Relaxed crystal structures

EuHgBi2 (I4/mmm), relaxed in r2SCAN+rVV10:
{"group": "I4/mmm", "cell": {"a": 4.843, "c": 19.429}, "sites": [["Eu", "4e", 0, 0, 0.1255], ["Hg", "4d", 0, 0.5, 0.25], ["Bi", "4c", 0, 0.5, 0], ["Bi", "4e", 0, 0, 0.3573]]}

Li2HgSn (F-43m), relaxed in r2SCAN+rVV10:
{"group": "F-43m", "cell": {"a": 6.723}, "sites": [["Sn", "4a", 0, 0, 0], ["Hg", "4c", 0.25, 0.25, 0.25], ["Li", "4b", 0.5, 0.5, 0.5], ["Li", "4d", 0.75, 0.75, 0.75]]}

Cs2PtHg (P-3m1), relaxed in r2SCAN+rVV10:
{"group": "P-3m1", "cell": {"a": 5.861, "c": 5.289}, "sites": [["Cs", "2d", "1/3", "2/3", 0.1944], ["Pt", "1a", 0, 0, 0], ["Hg", "1b", 0, 0, 0.5]]}

Cs2HgPb (Cmcm), relaxed in r2SCAN+rVV10:
{"group": "Cmcm", "cell": {"a": 11.978, "b": 8.468, "c": 7.212}, "sites": [["Cs", "8g", 0.1672, 0.6665, 0.25], ["Hg", "4a", 0, 0, 0], ["Pb", "4c", 0, 0.2595, 0.25]]}

Cs2HgSn (P-62m), relaxed in r2SCAN+rVV10:
{"group": "P-62m", "cell": {"a": 10.36, "c": 6.254}, "sites": [["Cs", "1b", 0, 0, 0.5], ["Cs", "2c", "1/3", "2/3", 0], ["Cs", "3g", 0.5901, 0, 0.5], ["Hg", "3f", 0.7999, 0, 0], ["Sn", "3f", 0.3066, 0, 0]]}

Cs2HgPb (Cmcm), relaxed in HSE06:
{"group": "Cmcm", "cell": {"a": 12.235, "b": 8.706, "c": 7.38}, "sites": [["Cs", "8g", 0.1674, 0.662, 0.25], ["Hg", "4a", 0, 0, 0], ["Pb", "4c", 0, 0.2519, 0.25]]}

Cs2HgPb (I-42m), relaxed in r2SCAN+rVV10:
{"group": "I-42m", "cell": {"a": 10.729, "c": 14.271}, "sites": [["Cs", "8i", 0.2155, 0.2155, 0.7904], ["Cs", "4e", 0, 0, 0.3485], ["Cs", "4c", 0, 0.5, 0], ["Hg", "8i", 0.3138, 0.3138, 0.015], ["Pb", "8i", 0.1055, 0.1055, 0.0747]]}

Cs2HgPb (P63/mmc), relaxed in r2SCAN+rVV10:
{"group": "P6_3/mmc", "cell": {"a": 5.439, "c": 13.706}, "sites": [["Cs", "4f", "1/3", "2/3", 0.5895], ["Hg", "2b", 0, 0, 0.25], ["Pb", "2c", "1/3", "2/3", 0.25]]}
